Relaxed surfaces of Ba3Ag4Bi4 (Immm)

Miller indices refer to the conventional cell with roughly a = 5.2 Å, b = 7.9 Å, c = 16.9 Å. A slab's termination, or an adsorbate's site, needn't be the most stable one. Unless it was free, the lattice is the bulk crystal's, which may come from another functional.

A (011) slab with Ag2Ba3Bi6 beyond the crystal's formula (14 Ag, 12 Ba and 18 Bi atoms), relaxed in r2SCAN+rVV10:
44
Lattice="5.1522 0 0 0 18.2474 0 0 0 27.8349" pbc="T T F"
Bi 0 14.243 7.835
Bi 2.576 2.175 7.904
Ba 0 18.032 7.904
Ba 2.576 8.755 8.023
Bi 0 11.222 8.064
Ag 2.576 4.95 8.475
Bi 0 6.645 9.071
Bi 2.576 15.73 9.202
Ba 0 3.251 10.18
Ag 2.576 0.6 10.284
Ba 2.576 12.352 10.297
Ag 0 9.463 10.382
Ag 0 15.323 10.623
Ag 2.576 6.474 10.736
Bi 0 18.114 11.722
Bi 2.576 9.142 11.975
Bi 2.576 4.142 12.549
Bi 0 13.203 12.608
Ag 2.576 1.199 12.998
Ba 0 6.786 12.985
Ba 2.576 15.921 12.982
Ag 0 10.27 13.12
Ag 0 17.588 14.715
Ba 0 2.824 14.85
Ag 2.576 8.411 14.837
Ba 2.576 11.936 14.852
Bi 0 14.655 15.227
Bi 2.576 5.468 15.286
Bi 2.576 0.468 15.86
Bi 0 9.743 16.113
Ag 2.576 3.136 17.098
Ag 0 12.535 17.212
Ag 0 0.147 17.453
Ba 2.576 15.505 17.538
Ag 2.576 9.01 17.55
Ba 0 6.359 17.655
Bi 2.576 12.128 18.633
Bi 0 2.965 18.764
Ag 2.576 4.66 19.36
Ba 2.576 0.855 19.812
Bi 0 16.636 19.771
Bi 2.576 7.435 19.931
Ba 0 9.826 19.931
Bi 0 13.614 20

A (011) slab with Ag2Ba3Bi6 beyond the crystal's formula (14 Ag, 12 Ba and 18 Bi atoms), relaxed in r2SCAN+rVV10:
44
Lattice="9.4804 0 0 -2.8 9.9167 0 0 0 27.8349" pbc="T T F"
Bi 2.8 8.855 7.81
Bi 1.385 3.061 7.98
Ba 7.825 4.804 7.965
Bi -0.086 8.016 7.983
Ba 6.371 9.913 8.017
Ag 4.066 3.819 8.46
Bi 6.309 1.841 9.134
Bi 5.018 6.697 9.113
Ba 1.734 5.846 10.214
Ba 3.088 0.878 10.268
Ag -0.159 2.668 10.354
Ag -1.635 7.53 10.381
Ag 3.859 9.109 10.569
Ag 5.482 4.218 10.774
Bi 6.553 9.883 11.769
Bi 8.076 4.951 11.879
Bi 3.26 3.601 12.577
Bi 1.816 8.546 12.595
Ba 5.09 6.808 12.945
Ba 6.56 1.837 12.991
Ag 0.482 2.69 13.072
Ag -1.068 7.838 13.129
Ag 6.117 9.649 14.706
Ag 7.366 4.88 14.763
Ba 1.288 5.733 14.844
Ba 2.759 0.762 14.889
Bi 3.233 8.941 15.24
Bi 4.588 3.969 15.258
Bi -0.228 2.618 15.956
Bi -1.504 7.603 16.065
Ag 2.367 3.352 17.061
Ag 1.189 8.377 17.266
Ag 0.003 0.04 17.454
Ag 8.008 4.902 17.481
Ba 6.114 1.724 17.621
Ba 4.76 6.691 17.567
Bi 2.83 0.872 18.722
Bi 1.539 5.729 18.701
Ag 3.782 3.751 19.375
Ba -1.323 7.573 19.818
Ba 0.023 2.766 19.87
Bi 6.464 4.508 19.855
Bi 5.134 9.47 19.852
Bi 2.248 8.631 20.024

A (011) slab (8 Ag, 6 Ba and 8 Bi atoms), relaxed in r2SCAN+rVV10:
22
Lattice="5.1522 0 0 2.5761 9.1237 0 0 0 27.8349" pbc="T T F"
Ba 2.576 8.724 7.865
Bi 2.576 2.038 8.032
Ag 2.576 4.806 8.584
Bi 5.152 6.535 9.054
Ag 2.576 0.228 10.279
Ba 5.152 3.13 10.274
Ag 2.576 6.553 10.665
Bi 0 0.001 12.048
Bi 2.576 4.216 12.532
Ag 2.576 1.312 12.877
Ba 5.152 6.797 12.99
Ba 5.152 2.813 14.845
Ag 2.576 8.298 14.957
Bi 2.576 5.394 15.303
Bi 2.576 0.485 15.787
Ag 2.576 3.057 17.17
Ag 5.152 0.259 17.556
Ba 5.152 6.48 17.561
Bi 5.152 3.075 18.781
Ag 2.576 4.804 19.251
Bi 2.576 7.572 19.803
Ba 2.576 0.886 19.97

A (011) slab with Ag2Ba2Bi4 beyond the crystal's formula (6 Ag, 5 Ba and 8 Bi atoms), relaxed in r2SCAN+rVV10:
19
Lattice="5.1522 0 0 2.5761 9.1237 0 0 0 26.657" pbc="T T F"
Bi 2.576 6.092 8.222
Bi 2.576 0.962 8.367
Ba 5.152 3.647 8.667
Ag 5.152 7.247 8.817
Ba 2.576 8.739 10.656
Ag 2.576 5.137 10.929
Bi 2.576 2.241 11.073
Bi 5.152 6.516 11.953
Ag 2.576 0.14 13.148
Ba 5.152 3.203 13.328
Ag 2.576 6.266 13.509
Bi 2.576 9.015 14.704
Bi 2.576 4.166 15.584
Ag 2.576 1.269 15.728
Ba 5.152 6.791 16.001
Ag 2.576 8.283 17.84
Ba 5.152 2.759 17.99
Bi 2.576 5.445 18.29
Bi 2.576 0.315 18.435

A (011) slab with BaBi2 beyond the crystal's formula (12 Ag, 10 Ba and 14 Bi atoms), relaxed in r2SCAN+rVV10:
36
Lattice="9.4804 0 0 -2.8 9.9167 0 0 0 26.657" pbc="T T F"
Bi 5.208 4.175 8.224
Bi 3.699 9.094 8.254
Bi 0.267 2.721 8.428
Ba 2.008 5.85 8.637
Ba 3.548 1.11 8.825
Ag 6.984 1.965 8.893
Ag 5.065 6.814 9.236
Ba 6.323 9.827 10.647
Ba 7.738 4.844 10.675
Bi -0.012 8.021 10.787
Ag 4.239 3.994 10.938
Ag 2.773 8.757 10.977
Bi 1.482 3.111 11.17
Bi 6.263 1.761 11.914
Bi 4.96 6.767 12.139
Ag -1.79 7.489 13.072
Ag -0.612 2.55 13.15
Ba 3.127 0.706 13.334
Ba 1.639 5.993 13.323
Ag 5.378 4.15 13.507
Ag 3.756 9.127 13.584
Bi 6.486 9.849 14.518
Bi 7.984 4.938 14.743
Bi 3.284 3.589 15.487
Ag 0.527 2.705 15.719
Ag -0.807 7.859 15.68
Bi 1.977 8.595 15.87
Ba 6.508 1.856 15.982
Ba 5.123 6.789 16.01
Ag 6.381 9.802 17.421
Ag 7.262 4.734 17.764
Ba 1.218 5.589 17.832
Ba 2.758 0.849 18.02
Bi 4.499 3.978 18.229
Bi -0.442 2.524 18.433
Bi -1.733 7.522 18.403

A (011) slab with Ag4BaBi6 beyond the crystal's formula (16 Ag, 10 Ba and 18 Bi atoms), relaxed in r2SCAN+rVV10:
44
Lattice="5.1522 0 0 0 18.2474 0 0 0 27.8349" pbc="T T F"
Ba 2.576 8.673 7.764
Bi 2.576 1.916 7.95
Bi 0 11.081 8.044
Ag 0 13.846 8.587
Bi 0 18.218 8.619
Ag 2.576 4.696 8.707
Bi 0 6.445 8.96
Bi 2.576 15.653 9.014
Ag 0 9.17 10.193
Ag 2.576 0.124 10.284
Ba 2.576 12.226 10.253
Ba 0 3.152 10.366
Ag 2.576 6.661 10.623
Ag 0 15.693 10.576
Bi 0 0.011 12.062
Bi 2.576 9.153 12.178
Bi 2.576 4.276 12.503
Bi 0 13.404 12.508
Ag 0 10.516 12.655
Ag 2.576 1.367 12.813
Ba 0 6.795 13.001
Ba 2.576 15.932 13.025
Ba 0 2.815 14.834
Ba 2.576 11.925 14.81
Ag 2.576 8.243 15.022
Ag 0 17.341 15.18
Bi 2.576 5.334 15.332
Bi 0 14.454 15.327
Bi 2.576 0.457 15.657
Bi 0 9.599 15.773
Ag 2.576 2.949 17.212
Ag 0 12.164 17.259
Ba 0 6.458 17.469
Ag 0 0.44 17.642
Ag 2.576 9.486 17.551
Ba 2.576 15.631 17.582
Bi 2.576 12.205 18.821
Bi 0 3.165 18.874
Ag 2.576 4.914 19.128
Bi 0 9.639 19.216
Ag 0 14.011 19.248
Bi 0 16.776 19.791
Bi 2.576 7.694 19.885
Ba 2.576 0.937 20.071

A (011) slab with Ag2Ba2Bi2 beyond the crystal's formula (18 Ag, 14 Ba and 18 Bi atoms), relaxed in r2SCAN+rVV10:
50
Lattice="5.1522 0 0 0 18.2474 0 0 0 33.599" pbc="T T F"
Bi 0 15.308 8.212
Ba 2.576 12.937 8.933
Ag 2.576 16.18 9.022
Ba 0 17.939 10.698
Bi 2.576 2.122 10.873
Ba 2.576 8.659 10.904
Bi 0 11.236 10.866
Ag 0 14.212 10.961
Ag 2.576 4.85 11.465
Bi 0 6.541 11.987
Bi 2.576 15.711 11.961
Ba 0 3.147 13.145
Ag 2.576 0.396 13.166
Ag 0 9.375 13.157
Ba 2.576 12.317 13.196
Ag 0 15.517 13.466
Ag 2.576 6.492 13.624
Bi 0 18.18 14.824
Bi 2.576 9.144 14.872
Bi 2.576 4.174 15.435
Bi 0 13.315 15.433
Ag 2.576 1.265 15.821
Ag 0 10.402 15.805
Ba 0 6.813 15.878
Ba 2.576 15.941 15.884
Ba 0 2.797 17.721
Ba 2.576 11.917 17.715
Ag 2.576 8.345 17.778
Ag 0 17.455 17.794
Bi 2.576 5.436 18.164
Bi 0 14.542 18.166
Bi 2.576 0.466 18.727
Bi 0 9.678 18.775
Ag 2.576 3.118 19.975
Ag 0 12.341 20.133
Ag 0 0.235 20.442
Ag 2.576 9.214 20.433
Ba 2.576 15.54 20.403
Ba 0 6.463 20.454
Bi 0 3.069 21.612
Bi 2.576 12.147 21.638
Ag 2.576 4.76 22.134
Ag 0 13.646 22.638
Ba 2.576 0.951 22.695
Bi 2.576 7.488 22.726
Bi 0 16.622 22.733
Ba 0 9.919 22.901
Ag 2.576 11.677 24.577
Ba 2.576 14.92 24.666
Bi 0 12.549 25.387

A (011) slab with Ag6BaBi4 beyond the crystal's formula (18 Ag, 10 Ba and 16 Bi atoms), relaxed in r2SCAN+rVV10:
44
Lattice="9.4804 0 0 -2.8 9.9167 0 0 0 27.8349" pbc="T T F"
Ba 7.628 4.887 7.829
Bi 1.18 2.942 7.953
Bi -0.057 8.052 8.108
Ag 0.628 0.142 8.484
Ag 3.815 3.693 8.591
Bi 6.271 1.809 9.019
Bi 4.819 6.71 9.04
Ag 2.579 8.797 8.987
Ag -0.482 2.33 10.224
Ag -2.047 7.679 10.161
Ag 4.99 9.456 10.154
Ba 1.563 5.739 10.306
Ba 3.036 0.91 10.412
Ag 5.538 4.243 10.631
Bi 8.042 4.946 12.008
Bi 0.12 0.047 12.302
Bi 2.025 8.572 12.485
Bi 3.339 3.661 12.559
Ag -0.729 7.757 12.713
Ba 6.546 1.791 12.939
Ag 0.531 2.912 12.876
Ba 5.127 6.862 12.939
Ba 2.721 0.708 14.896
Ba 1.302 5.779 14.896
Ag 7.317 4.658 14.959
Ag 5.777 9.73 15.122
Bi 4.51 3.908 15.276
Bi 3.024 8.914 15.35
Bi -1.752 7.522 15.533
Bi -0.193 2.624 15.826
Ag 2.311 3.327 17.204
Ba 4.812 6.66 17.423
Ba 6.285 1.831 17.528
Ag -1.15 5.24 17.611
Ag 0.058 8.031 17.681
Ag -2.385 9.807 17.674
Bi 3.029 0.86 18.795
Bi 1.577 5.761 18.816
Ag 2.47 8.69 18.848
Ag 4.034 3.876 19.244
Ag 7.22 7.428 19.351
Bi 5.105 9.435 19.727
Bi 6.669 4.628 19.882
Ba 0.22 2.683 20.006

A (011) slab with Ba3Bi4 beyond the crystal's formula (12 Ag, 12 Ba and 16 Bi atoms), relaxed in r2SCAN+rVV10:
40
Lattice="9.4804 0 0 -2.8 9.9167 0 0 0 29.684" pbc="T T F"
Ba 6.386 9.829 8.097
Bi 5.166 4.139 9.704
Bi 3.63 9.049 9.715
Bi 0.299 2.821 9.847
Bi -1.059 7.661 9.837
Ag 7.024 1.963 10.234
Ag 5.615 6.957 10.24
Ba 2.156 5.925 10.304
Ba 3.586 1.045 10.386
Ba 7.718 4.853 12.123
Ba 6.287 9.807 12.252
Ag 4.247 3.893 12.44
Ag 2.83 8.806 12.48
Bi 1.461 3.049 12.625
Bi 0.029 8.083 12.613
Bi 6.272 1.788 13.44
Bi 4.884 6.716 13.44
Ag -0.586 2.53 14.68
Ag -1.972 7.451 14.673
Ba 1.667 5.834 14.804
Ba 3.099 0.865 14.88
Ag 5.352 4.169 15.004
Ag 3.938 9.165 15.011
Bi 7.974 4.911 16.244
Bi 6.562 9.899 16.244
Bi 3.304 3.65 17.059
Bi 1.937 8.533 17.071
Ag 0.519 2.807 17.244
Ag -0.864 7.81 17.204
Ba 5.159 6.809 17.432
Ba 6.528 1.847 17.561
Ba 1.18 5.655 19.298
Ba 2.609 0.774 19.38
Ag 5.831 9.659 19.444
Ag 7.222 4.737 19.45
Bi 4.466 3.879 19.837
Bi 3.024 8.955 19.847
Bi -0.4 2.561 19.98
Bi -1.665 7.567 19.969
Ba 5.06 6.787 21.587

A (011) slab with Ag2Ba2Bi6 beyond the crystal's formula (6 Ag, 5 Ba and 10 Bi atoms), relaxed in r2SCAN+rVV10:
21
Lattice="5.1522 0 0 2.5761 9.1237 0 0 0 29.4523" pbc="T T F"
Bi 2.576 3.442 7.891
Bi 2.576 6.014 9.41
Bi 2.576 0.979 9.774
Ba 5.152 3.586 10.359
Ag 5.152 7.004 10.372
Ba 2.576 8.695 12.093
Ag 2.576 5.159 12.236
Bi 2.576 2.223 12.527
Bi 5.152 6.53 13.363
Ag 2.576 0.166 14.595
Ba 5.152 3.203 14.726
Ag 2.576 6.241 14.858
Bi 2.576 9.001 16.09
Bi 2.576 4.183 16.925
Ag 2.576 1.248 17.216
Ba 5.152 6.836 17.359
Ba 5.152 2.82 19.093
Ag 2.576 8.527 19.08
Bi 2.576 5.428 19.678
Bi 2.576 0.392 20.043
Bi 2.576 2.965 21.562

A (011) slab with Ba4Bi4 beyond the crystal's formula (16 Ag, 16 Ba and 20 Bi atoms), relaxed in r2SCAN+rVV10:
52
Lattice="5.1522 0 0 0 18.2474 0 0 0 34.7769" pbc="T T F"
Ba 2.576 8.573 7.919
Bi 0 10.977 8.11
Bi 0 6.438 9.228
Ba 2.576 12.112 10.191
Ag 0 9.197 10.311
Ba 0 3.174 10.499
Ag 2.576 6.285 10.553
Bi 2.576 9.071 12.067
Bi 0 0.143 12.206
Bi 0 13.4 12.341
Bi 2.576 4.202 12.559
Ag 2.576 1.318 12.816
Ag 0 10.52 12.787
Ba 2.576 16.054 12.922
Ba 0 6.822 12.991
Ba 2.576 11.955 14.709
Ba 0 2.775 14.869
Ag 2.576 8.329 14.954
Ag 0 17.478 14.981
Bi 0 14.57 15.146
Bi 2.576 5.425 15.331
Bi 0 9.714 15.824
Bi 2.576 0.594 16.024
Ag 0 12.463 17.2
Ag 2.576 3.272 17.318
Ba 0 6.407 17.388
Ba 2.576 15.53 17.388
Ag 2.576 9.541 17.458
Ag 0 0.351 17.577
Bi 2.576 12.219 18.753
Bi 0 3.1 18.953
Bi 2.576 7.389 19.446
Bi 0 16.491 19.631
Ag 2.576 4.485 19.823
Ag 0 13.583 19.796
Ba 0 10.038 19.908
Ba 2.576 0.859 20.068
Ba 0 5.991 21.786
Ba 2.576 15.006 21.855
Ag 0 2.293 21.99
Ag 2.576 11.495 21.961
Bi 2.576 8.612 22.217
Bi 0 17.661 22.436
Bi 0 12.671 22.571
Bi 2.576 3.742 22.71
Ag 2.576 6.529 24.224
Ba 0 9.639 24.278
Ag 0 3.617 24.466
Ba 2.576 0.702 24.586
Bi 0 6.375 25.549
Bi 0 1.837 26.667
Ba 2.576 4.24 26.858

A (011) slab with Ba2 beyond the crystal's formula (16 Ag, 14 Ba and 16 Bi atoms), relaxed in r2SCAN+rVV10:
46
Lattice="9.4804 0 0 -2.8 9.9167 0 0 0 31.5331" pbc="T T F"
Ba 3.707 1.043 8.331
Bi 1.291 3.011 9.775
Bi -0.124 8.037 9.794
Ba 7.689 4.856 9.894
Ba 6.225 9.791 9.949
Ag 3.977 3.858 10.343
Ag 2.609 8.715 10.348
Bi 6.184 1.763 10.736
Bi 4.861 6.716 10.834
Ba 1.636 5.824 12.066
Ag -1.851 7.525 12.131
Ag -0.284 2.58 12.185
Ba 3.007 0.843 12.264
Ag 5.485 4.242 12.58
Ag 4.083 9.162 12.594
Bi 8.068 4.941 13.741
Bi 6.626 9.915 13.804
Bi 3.284 3.629 14.415
Bi 1.903 8.543 14.415
Ba 6.547 1.854 14.834
Ba 5.15 6.801 14.815
Ag -0.901 7.774 14.781
Ag 0.486 2.816 14.873
Ba 2.698 0.768 16.718
Ag 7.363 4.753 16.66
Ba 1.301 5.716 16.699
Ag 5.95 9.712 16.753
Bi 4.565 3.94 17.118
Bi 3.146 8.943 17.118
Bi -1.578 7.571 17.729
Bi -0.219 2.629 17.792
Ag 0.965 8.325 18.939
Ag 2.363 3.327 18.953
Ag -1.348 4.99 19.349
Ba 4.842 6.726 19.27
Ag 0.219 0.045 19.402
Ba 6.212 1.745 19.467
Bi 2.988 0.853 20.699
Bi 1.664 5.806 20.797
Ag 3.871 3.712 21.19
Ag 2.439 8.772 21.185
Ba 0.159 2.714 21.639
Ba -1.177 7.696 21.584
Bi 5.173 9.45 21.739
Bi 6.558 4.558 21.758
Ba 4.141 6.527 23.202
